Relaxed structures from a DFT study of Zr(NMe2)4 adsorbed on amorphous Al2O3 with 7.2 OH per nm²

They can include metastable forms and reference structures, such as a clean host or a free molecule. Learned potentials proposed many of the starting structures, and made any amorphous part.

A slab (Al72C8H52N4O122Zr), relaxed in r2SCAN+rVV10 with the first 104 atoms held:
259
Lattice="14.9465 0 0 -0.4733 14.8365 0 0 0 36" pbc="T T F"
H 10.179 3.767 5
H 2.469 11.185 5
H 1.038 0.044 5.199
H 8.275 7.462 5.199
H 3.041 3.541 5.731
H 10.277 10.959 5.731
O 0.355 0.411 5.761
O 10.582 3.503 5.829
O 7.592 7.829 5.761
O 2.872 10.921 5.829
H 12.92 3.476 6.071
H 5.21 10.895 6.071
O 3.419 3.941 6.52
O 10.655 11.36 6.52
H 5.532 0.909 6.611
H 12.769 8.327 6.611
O 12.959 4.206 6.703
H 6.51 6.627 6.696
O 5.249 11.624 6.703
H 13.746 14.045 6.696
O 0.907 3.279 6.923
O 9.609 5.759 6.856
O 8.144 10.697 6.923
O 1.899 13.177 6.856
O 2.869 1.349 7.008
O 5.553 1.782 7.013
O 10.105 8.767 7.008
O 12.79 9.2 7.013
O 9.796 0.95 7.106
Al 0.861 1.464 7.097
Al 9.611 2.621 7.104
O 7.967 3.343 7.13
Al 11.228 4.802 7.081
O 2.086 8.368 7.106
Al 8.097 8.883 7.097
Al 1.901 10.039 7.104
O 0.257 10.761 7.13
Al 3.518 12.22 7.081
O 6.423 5.827 7.281
O 13.659 13.245 7.281
Al 8.091 5.105 7.485
Al 0.382 12.523 7.485
Al 4.02 2.601 7.626
O 11.853 6.381 7.639
Al 11.257 10.019 7.626
O 4.143 13.8 7.639
O 14.057 1.818 7.656
O 6.348 9.236 7.656
Al 2.06 4.405 7.78
Al 10.14 7.227 7.85
Al 9.296 11.824 7.78
Al 2.43 14.646 7.85
Al 14.329 3.701 7.858
Al 6.62 11.12 7.858
O 3.364 5.818 8.201
O 10.601 13.236 8.201
Al 6.812 2.434 8.336
O 10.482 3.667 8.326
Al 14.049 9.853 8.336
O 2.772 11.086 8.326
Al 10.332 0.011 8.432
O 1.192 0.202 8.424
Al 2.622 7.429 8.432
O 8.428 7.62 8.424
O 5.396 3.583 8.509
O 0.506 5.039 8.528
Al 5.085 5.312 8.5
O 12.633 11.001 8.509
O 7.743 12.458 8.528
Al 12.322 12.73 8.5
O 2.82 3.28 8.972
O 10.057 10.698 8.972
Al 12.64 7.015 9.114
Al 4.93 14.433 9.114
O 6.635 0.832 9.174
Al 13.199 1.683 9.16
O 8.344 5.219 9.245
O 13.872 8.251 9.174
Al 5.489 9.102 9.16
O 0.634 12.637 9.245
O 11.574 0.961 9.329
O 3.864 8.38 9.329
O 13.266 3.426 9.36
O 5.556 10.844 9.36
O 3.74 0.205 9.503
O 10.977 7.623 9.503
O 8.234 2.634 9.619
O 0.524 10.053 9.619
Al 7.493 6.851 9.739
O 1.411 7.275 9.674
Al -0.216 14.27 9.739
O 8.648 14.694 9.674
Al 9.451 3.925 9.782
Al 1.741 11.344 9.782
O 5.783 6.028 9.955
O 13.02 13.446 9.955
O 13.334 5.786 10.122
O 5.624 13.205 10.122
Al 0.323 5.853 10.183
Al 7.559 13.271 10.183
O 14.385 0.993 10.252
O 6.675 8.411 10.252
Al 7.978 1.094 10.604
Al 0.268 8.512 10.604
Al 2.663 3.555 10.645
Al 9.901 10.975 10.641
Al 12.512 4.323 10.704
Al 4.799 11.747 10.699
O 10.704 4.466 10.955
O 2.993 11.888 10.959
Al 2.934 0.413 11.083
Al 11.05 0.926 11.084
Al 10.178 7.833 11.088
Al 3.339 8.337 11.082
O 1.13 4.385 11.19
O 8.62 6.936 11.212
O 8.365 11.798 11.191
O 0.914 14.337 11.206
O 4.006 4.337 11.511
O 11.243 11.76 11.499
O 9.547 1.701 11.571
O 2.815 2.095 11.564
O 0.144 6.926 11.619
O 1.844 9.125 11.57
O 10.054 9.522 11.577
O 7.382 14.339 11.623
O 12.356 2.06 11.65
Al 5.188 5.75 11.691
O 4.652 9.465 11.664
Al 12.421 13.174 11.689
O 6.64 1.701 11.764
O 13.882 9.119 11.775
Al 13.946 1.248 11.895
Al 6.248 8.66 11.897
O 3.725 6.921 12.065
O 10.963 14.348 12.07
O 11.382 7.202 12.18
O 3.659 14.617 12.189
O 6.651 4.772 12.324
O 13.891 12.193 12.324
O 12.698 4.545 12.513
O 6.233 7.07 12.534
O 4.992 11.958 12.509
O 13.466 14.489 12.526
Al 7.823 6.295 12.713
Al 0.109 13.712 12.706
Al 5.43 0.794 12.77
Al 6.652 3.114 12.832
Al 10.843 4.87 12.812
Al 12.665 8.209 12.786
Al 13.891 10.535 12.833
Al 3.13 12.302 12.815
O 14.477 2.53 12.938
Al 0.688 3.847 12.872
Al 7.927 11.261 12.869
O 6.779 9.934 12.955
Al 10.913 10.854 13.045
Al 3.677 3.44 13.063
Al 9.488 2.062 13.313
O 9.113 5.168 13.347
Al 0.341 6.883 13.323
Al 1.78 9.482 13.312
Al 7.596 14.303 13.325
O 1.407 12.606 13.392
O 5.068 2.451 13.497
Al 12.569 2.81 13.467
O 10.804 3.176 13.536
O 12.305 9.878 13.5
Al 4.846 10.214 13.451
O 3.089 10.613 13.54
H 8.694 4.262 13.665
H 0.989 11.682 13.682
O 8.079 2.928 13.804
O 2.061 3.129 13.773
O 0.115 5.211 13.802
O 0.378 10.365 13.804
O 9.296 10.546 13.788
O 7.353 12.626 13.803
O 1.305 0.06 13.902
O 9.515 0.341 13.886
O 3.982 5.094 13.919
Al 3.505 6.983 13.934
O 13.629 7.223 13.923
O 8.57 7.47 13.926
O 1.788 7.76 13.88
O 11.212 12.502 13.903
Al 10.766 14.412 13.949
O 5.928 14.645 13.914
Al 13.171 5.439 14.102
Al 5.476 12.855 14.084
O 12.344 1.112 14.179
O 4.595 8.524 14.169
O 11.39 5.762 14.343
O 3.702 13.211 14.337
Al 1.521 1.661 14.681
Al 8.773 9.064 14.655
Al 2.212 14.081 14.808
O 13.12 3.806 14.941
H 4.033 5.037 14.891
Al 9.868 6.523 14.866
O 5.403 11.209 14.932
H 11.281 12.444 14.873
H 12.885 0.954 14.964
H 4.874 8.42 15.088
H 13.917 3.379 15.347
H 6.208 10.819 15.337
O 10.274 8.306 15.368
O 2.918 0.923 15.526
O 0.214 2.2 15.698
O 3.596 6.704 15.699
O 10.849 14.054 15.69
O 7.578 9.619 15.788
H 5.002 0.151 15.921
H 10.846 8.591 16.08
H 3.39 3.251 16.24
O 9.169 5.871 16.291
H 2.961 7.125 16.278
H 10.539 14.691 16.332
O 1.872 13.465 16.444
H 9.335 4.967 16.55
H 7.11 1.074 16.564
H 0.326 1.807 16.593
H 7.391 9.073 16.554
H 6.319 13.544 16.58
H 1.941 12.545 16.701
H 5.719 2.163 16.755
H 14.492 13.906 16.798
N 5.233 0.127 16.911
H 4.71 12.862 16.972
C 6.173 1.241 17.111
C 5.403 13.676 17.18
H 13.721 0.209 17.339
C 3.458 3.598 17.273
H 4.419 4.124 17.394
H 2.669 4.347 17.428
C 14.173 14.526 17.635
Zr 2.84 0.537 17.691
N 0.737 0.631 18.017
H 6.398 1.35 18.173
N 3.336 2.483 18.191
H 5.7 13.623 18.226
H 13.895 13.859 18.468
H 14.269 2.016 18.786
C 0.237 1.481 19.089
H 0.98 2.226 19.374
N 2.839 14.347 19.446
H 0.999 13.335 19.493
C 3.562 2.936 19.55
H 4.577 3.345 19.675
H 5.221 0.326 19.768
H 2.861 3.739 19.827
H -0.02 0.892 19.983
C 1.94 13.383 20.045
H 2.376 12.37 20.063
H 4.599 13.455 20.238
C 4.069 14.421 20.196
H 3.43 2.118 20.261
H 1.703 13.643 21.088
H 3.881 14.717 21.241
